Relaxed structures from a DFT study of these cases:
- the sublimation Al(tmeda)H3(s) → Al(tmeda)H3(g); chain structure, 4 formula units per primitive cell
- the sublimation 2 Al(tmeda)H3(s) → Al2C12H38N4(g); chain structure, 4 formula units per primitive cell
- gaseous Al(tmeda)H3 in the saturated vapor over solid Al(tmeda)H3; chain structure, 4 formula units per primitive cell
- gaseous Al2C12H38N4 in the saturated vapor over solid Al(tmeda)H3; chain structure, 4 formula units per primitive cell
- gaseous Al2C12H38N4, the dimer of Al(tmeda)H3; 4 formula units per primitive cell

They can include metastable forms, forms that only their symmetry keeps from distorting, and reference structures, such as a clean host or a free molecule. Many lattices were held, and may come from another functional.

The crystal (Al2C12H38N4), relaxed in rev-vdW-DF2 with the lattice free:
{"group": "P2_1/c", "cell": {"a": 9.335, "b": 10.01, "c": 11.041, "beta": 111.73}, "sites": [["Al", "4e", 0.2854, 0.6199, 0.2244], ["C", "4e", 0.1446, 0.1452, 0.6235], ["C", "4e", 0.1556, 0.6294, 0.5788], ["C", "4e", 0.2652, 0.1419, 0.8575], ["C", "4e", 0.2753, 0.5946, 0.8095], ["C", "4e", 0.4189, 0.1625, 0.72], ["C", "4e", 0.4303, 0.6193, 0.6737], ["H", "4e", 0.0405, 0.1009, 0.6309], ["H", "4e", 0.0503, 0.6619, 0.5925], ["H", "4e", 0.1038, 0.6265, 0.2066], ["H", "4e", 0.135, 0.2445, 0.1227], ["H", "4e", 0.1507, 0.5202, 0.5611], ["H", "4e", 0.1534, 0.1115, 0.5316], ["H", "4e", 0.1613, 0.0939, 0.8621], ["H", "4e", 0.1642, 0.6808, 0.4936], ["H", "4e", 0.1688, 0.6288, 0.8204], ["H", "4e", 0.2524, 0.2482, 0.361], ["H", "4e", 0.2695, 0.0151, 0.2951], ["H", "4e", 0.3417, 0.6014, 0.1022], ["H", "4e", 0.3656, 0.1095, 0.9421], ["H", "4e", 0.3718, 0.6191, 0.8998], ["H", "4e", 0.4077, 0.2273, 0.2198], ["H", "4e", 0.4077, 0.6323, 0.3735], ["H", "4e", 0.4161, 0.132, 0.6232], ["H", "4e", 0.4213, 0.6613, 0.5789], ["H", "4e", 0.428, 0.5091, 0.664], ["N", "4e", 0.2815, 0.1006, 0.7348], ["N", "4e", 0.2903, 0.6635, 0.6966]]}

A free molecule (1 Al, 6 C, 19 H and 2 N atoms), relaxed in rev-vdW-DF2:
28
pbc="F F F"
H 0.056 0.134 3.173
H 0.25 -1.376 2.236
H 1.512 -0.895 3.394
H 1.554 2.089 2.632
H 2.927 0.981 2.943
H 2.821 1.836 1.384
H -0.342 1.014 0.896
H 1.119 1.431 -0.031
H -0.487 1.731 -1.653
H -1.286 0.892 -3.006
H 0.49 0.724 -2.783
H -1.617 -1.453 -2.987
H 0.152 -1.734 -2.784
H -1.023 -2.447 -1.627
H 0.122 -1.46 0.156
H 1.315 -0.783 -0.983
H -2.545 1.32 0.122
H -2.457 -1.392 0.573
H -3.522 -0.39 -1.762
N 1.514 0.202 1.603
C 0.795 -0.517 2.651
C 2.234 1.336 2.167
C 0.625 0.613 0.517
C -0.48 0.82 -2.263
C -0.806 -1.576 -2.259
C 0.384 -0.565 -0.426
N -0.728 -0.363 -1.404
Al -2.576 -0.173 -0.477

A free molecule (1 Al, 6 C, 19 H and 2 N atoms), relaxed in rev-vdW-DF2:
28
pbc="F F F"
H 0.367 2.216 2.602
H 0.105 0.443 2.631
H 1.749 1.091 2.813
H 2.931 1.979 0.958
H 2.182 1.997 -0.663
H 1.655 3.181 0.586
H -0.827 2.176 0.454
H 0.019 1.488 -0.951
H 0.712 -2.681 -0.447
H 0.049 -2.151 1.138
H 1.221 -1.103 0.265
H -1.544 -2.996 -1.149
H -2.247 -2.302 0.356
H -2.673 -1.613 -1.251
H -2.124 0.397 -0.323
H -1.415 -0.196 1.198
H 1.276 0.015 -2.363
H -1.389 0.168 -2.984
H -0.075 -2.251 -3.073
N 1.003 1.153 0.853
C 0.792 1.232 2.291
C 1.989 2.131 0.411
C -0.24 1.292 0.101
C 0.393 -1.811 0.144
C -1.871 -2.071 -0.657
C -1.181 0.091 0.155
N -0.721 -1.134 -0.574
Al -0.137 -0.74 -2.52

A free molecule (2 Al, 12 C, 38 H and 4 N atoms), relaxed in rev-vdW-DF2:
56
pbc="F F F"
H 2.72 -0.444 2.318
H 4.086 0.037 1.26
H 4.149 0.403 2.997
H 1.355 1.441 3.393
H 2.904 2.165 3.93
H 1.78 3.121 2.925
H 1.16 0.886 0.877
H 1.459 2.63 0.734
H -0.206 -2.785 1.068
H -0.384 -2.715 2.839
H 0.177 -1.261 1.936
H -2.095 -1.47 3.872
H -1.63 0.029 2.983
H -3.315 -0.598 2.9
H -3.127 -0.46 0.638
H -1.398 -0.016 0.593
H 0.974 3.463 -1.114
H 1.046 3.254 -2.876
H 2.537 3.707 -1.977
H 2.123 1.425 -3.866
H 3.665 1.735 -2.986
H 2.85 0.135 -2.868
H -3.93 -0.483 -2.165
H -3.089 0.824 -1.25
H -2.886 0.713 -3.012
H -2.524 -2.263 -3.239
H -1.559 -0.947 -4.007
H -0.742 -2.185 -3.013
H 3.008 0.354 -0.624
H 3.617 2.036 -0.575
H -2.799 -2.319 -0.896
H -1.027 -2.236 -0.729
H -2.468 -4.331 0.704
H -4.532 -2.656 1.398
H -2.956 -3.809 3.343
H -0.675 1.54 -0.732
H 0.831 -0.78 -1.336
H -0.189 0.923 -3.385
N 2.877 1.653 1.893
C 3.483 0.348 2.124
C 2.193 2.115 3.093
C 1.961 1.651 0.754
C -0.489 -2.141 1.908
C -2.255 -0.882 2.96
C -2.107 -0.864 0.561
C 1.604 3.113 -1.94
C 2.687 1.219 -2.947
C -3.007 0.124 -2.092
C -1.657 -1.586 -3.12
C 2.702 1.409 -0.56
C -1.945 -1.63 -0.749
N -1.905 -1.712 1.777
N 1.9 1.676 -1.782
N -1.818 -0.733 -1.925
Al -3.142 -3.369 1.805
Al 0.007 0.545 -1.82

A free molecule (2 Al, 12 C, 38 H and 4 N atoms), relaxed in rev-vdW-DF2:
56
pbc="F F F"
H 3.615 2.781 2.539
H 3.843 3.292 0.836
H 2.863 4.293 1.93
H 1.234 2.029 3.228
H 0.69 3.613 2.59
H -0.02 2.112 1.936
H 2.825 0.65 1.594
H 1.23 0.639 0.795
H 0.072 -2.701 1.195
H -0.136 -2.72 2.967
H 0.212 -1.17 2.119
H -1.994 -1.656 4
H -1.763 -0.127 3.074
H -3.335 -1.001 3.017
H -3.145 -0.837 0.757
H -1.468 -0.219 0.665
H 1.271 3.123 -0.958
H 1.125 2.9 -2.737
H 2.716 3.313 -2.009
H 2.199 1.074 -3.802
H 3.773 1.319 -2.965
H 2.909 -0.255 -2.843
H -3.828 -0.773 -2.075
H -2.985 0.53 -1.157
H -2.758 0.406 -2.915
H -2.43 -2.579 -3.11
H -1.434 -1.286 -3.878
H -0.651 -2.524 -2.856
H 3.175 -0.041 -0.597
H 3.806 1.622 -0.569
H -2.705 -2.63 -0.776
H -0.943 -2.513 -0.557
H -2.516 -4.107 3.522
H -1.979 -4.611 0.889
H -4.249 -3.224 1.571
H -0.532 1.199 -0.589
H 0.926 -1.123 -1.232
H -0.101 0.611 -3.261
N 1.914 2.547 1.257
C 3.117 3.257 1.661
C 0.908 2.572 2.308
C 2.189 1.176 0.837
C -0.315 -2.138 2.052
C -2.245 -1.121 3.075
C -2.088 -1.134 0.674
C 1.771 2.755 -1.86
C 2.78 0.835 -2.903
C -2.899 -0.176 -1.993
C -1.555 -1.912 -2.985
C 2.878 1.017 -0.515
C -1.868 -1.922 -0.616
N -1.778 -1.918 1.911
N 2.042 1.307 -1.712
N -1.721 -1.043 -1.803
Al -2.771 -3.73 1.977
Al 0.129 0.221 -1.705
